Relaxed surfaces of Ag2SiBeS4 (I-4)

Miller indices refer to the conventional cell with roughly a = 5.6 Å, c = 9.7 Å. A slab's termination, or an adsorbate's site, needn't be the most stable one. Unless it was free, the lattice is the bulk crystal's, which may come from another functional.

A (101) slab (6 Ag, 3 Be, 12 S and 3 Si atoms), relaxed in r2SCAN with the first 8 atoms held:
24
Lattice="5.6296 0 0 -2.8148 5.585 0 0 0 28.0761" pbc="T T F"
Ag 2.815 2.748 12.062
S 1.046 0.982 12.661
Ag 0 4.831 13.278
S -1.408 2.913 14.206
Si 0 1.329 14.494
S 1.768 5.148 15.093
Be 2.815 3.412 15.709
S 1.408 1.858 16.014
S 0.748 3.754 7.595
Ag 2.66 5.118 7.855
Ag 2.615 2.417 8.726
S 1.5 0.254 9.379
Si 0.049 4.163 9.567
S -1.026 2.416 10.19
Be 0.013 0.679 10.891
S 1.418 4.698 11.112
Ag -0.002 5.468 17.015
S -1.781 3.722 17.479
Ag 0.125 2.198 18.268
S 4.339 0.2 18.995
Si 2.879 4.115 19.389
Be 2.583 0.555 19.968
S 1.788 2.437 20.107
S -1.316 4.659 20.788

A (100) slab (8 Ag, 4 Be, 16 S and 4 Si atoms), relaxed in r2SCAN:
32
Lattice="5.6296 0 0 0 9.6475 0 0 0 25.6597" pbc="T T F"
S 0.978 3.729 7.052
S 4.178 6.13 7.565
Si 5.613 4.854 8.42
Ag 2.631 3.069 8.657
Be 3.07 6.799 9.055
Ag 0.601 8.793 9.317
S 1.244 6.237 9.671
S 4.616 3.635 9.971
S 3.808 8.484 9.99
S 1.489 1.256 10.323
Ag 2.79 4.858 11.237
Be 0.004 2.422 11.332
Si 2.825 0.041 11.468
Ag 5.554 7.315 11.679
S 4.333 1.185 12.457
S 1.031 3.674 12.742
S 1.784 8.498 12.918
S 4.111 6.009 13.202
Ag 2.89 2.492 13.981
Si 5.62 4.865 14.192
Be 2.81 7.246 14.328
Ag 0.025 0.034 14.423
S 1.326 6.08 15.337
S 4.637 3.66 15.67
S 3.829 8.459 15.688
S 1.571 1.413 15.989
Ag 2.214 3.969 16.342
Be 5.374 1.976 16.604
Ag 0.183 7.893 17.003
Si 2.831 0.03 17.24
S 4.266 1.307 18.095
S 1.837 8.552 18.608

A (101) slab (12 Ag, 6 Be, 24 S and 6 Si atoms), relaxed in r2SCAN with the first 20 atoms held:
48
Lattice="6.2542 0 0 -1.1868 10.0545 0 0 0 28.987" pbc="T T F"
Ag 3.72 1.277 12.062
Ag 0 6.304 12.062
S 2.94 3.651 12.661
S -0.781 8.678 12.661
Ag 0.593 2.853 13.278
Ag 3.127 7.88 13.278
S -0.486 4.973 14.206
S 2.048 10 14.206
Si 3.72 4.429 14.494
Si 0 9.456 14.494
S 0.081 1.131 15.093
S 2.614 6.158 15.093
Be 4.314 0.978 15.709
Be 0.593 6.005 15.709
S 3.559 2.934 16.014
S -0.161 7.961 16.014
Ag 1.187 2.554 16.925
Ag 3.72 7.581 16.925
S 0.406 4.928 17.524
S 2.94 9.955 17.524
S 5.435 2.686 7.698
S 1.911 7.438 7.72
Ag 5.708 0.364 7.974
Ag -0.111 6.542 8.734
Ag 3.328 1.79 8.843
S 1.965 3.841 9.281
S 4.621 8.566 9.438
Si -0.031 3.196 9.591
Si 2.49 8.108 9.552
S 1.433 9.903 10.23
S 5.09 4.898 10.279
Be 3.043 4.779 10.787
Be -0.587 9.785 10.807
S -0.155 1.678 11.158
S 2.358 6.712 11.218
Ag 0.647 8.981 18.042
Ag 4.35 4.051 18.134
S 3.194 6.194 19.04
S 0.813 1.093 19.105
Si 4.917 0.729 19.339
Si 1.134 5.628 19.395
Be 1.902 2.607 19.947
Be 4.255 7.565 20.011
S 3.945 2.458 20.1
S 0.018 7.337 20.139
Ag 1.195 9.478 20.704
S 1.039 4.16 20.865
S 3.66 9.307 20.908

A (211) slab (10 Ag, 5 Be, 20 S and 5 Si atoms), relaxed in r2SCAN with the first 14 atoms held:
40
Lattice="6.2542 0 0 -1.3469 10.0343 0 0 0 26.4279" pbc="T T F"
Si 4.907 8.455 11.463
S 2.859 8.868 11.92
Ag 4.314 4.847 12.072
Ag 3.72 1.239 12.681
S 1.968 5.641 12.693
S 1.348 2.216 12.825
Be 1.78 7.665 13.29
S -0.241 8.3 13.287
Si 1.187 4.057 13.899
S 5.393 4.47 14.356
Ag 0.593 0.45 14.508
S 4.501 1.244 15.129
Ag 4.907 6.876 15.117
S 2.535 7.852 15.261
S 3.689 1.102 7.689
S 4.387 4.449 7.795
Ag 0.538 5 7.86
S 2.138 6.976 8.096
Ag 5.693 0.224 8.553
Be 3.748 6.107 8.798
Si 3.702 2.778 8.964
Ag 1.772 9.136 9.277
S 1.681 3.257 9.49
Ag 1.394 6.056 10.307
S -0.385 10.015 10.349
S 5.064 6.632 10.37
Be 0.605 2.087 10.811
S 4.824 2.648 10.834
Be 4.331 3.239 15.728
S 2.32 3.964 15.72
Si 2.459 9.683 16.38
S 1.743 0.098 16.899
Ag 0.85 2.433 17.053
Ag 2.213 6.091 17.188
S -0.29 6.791 17.524
Be -0.94 8.732 17.525
S 4.9 3.39 17.774
S 3.549 9.443 18.146
Si 4.514 5.398 18.211
S 3.087 5.896 19.522

A (112) slab (8 Ag, 4 Be, 16 S and 4 Si atoms), relaxed in r2SCAN with the first 12 atoms held:
32
Lattice="6.2542 0 0 0 7.9615 0 0 0 26.7034" pbc="T T F"
Si 3.72 0 11.246
Be 0.593 1.99 11.246
Ag 3.72 3.981 11.246
Ag 0.593 5.971 11.246
S 0.406 2.245 13.341
S 3.559 7.706 13.363
S 0.081 5.716 13.735
S 3.235 4.236 13.756
Ag 1.187 0 14.316
Ag 4.314 1.99 14.316
Si 1.187 3.981 14.316
Be 4.314 5.971 14.316
S 5.585 2.364 7.036
S 2.053 4.342 7.457
S 5.173 5.752 7.593
Ag 5.67 0.193 8.14
Si 0.053 3.996 8.157
Ag 3.455 2.395 8.336
Be 3.362 5.505 8.447
S 6.128 3.732 10.305
S 2.893 6.234 10.288
S 2.595 1.7 10.589
S 5.766 0.241 10.716
S 1.039 3.662 16.445
S 4.153 6.207 16.357
S 3.8 1.684 16.829
Be 1.796 1.784 16.846
S 0.65 0.163 16.901
Ag 4.789 3.925 16.982
Ag 1.804 5.972 17.169
Si 4.825 7.86 17.637
S 4.577 7.437 19.539
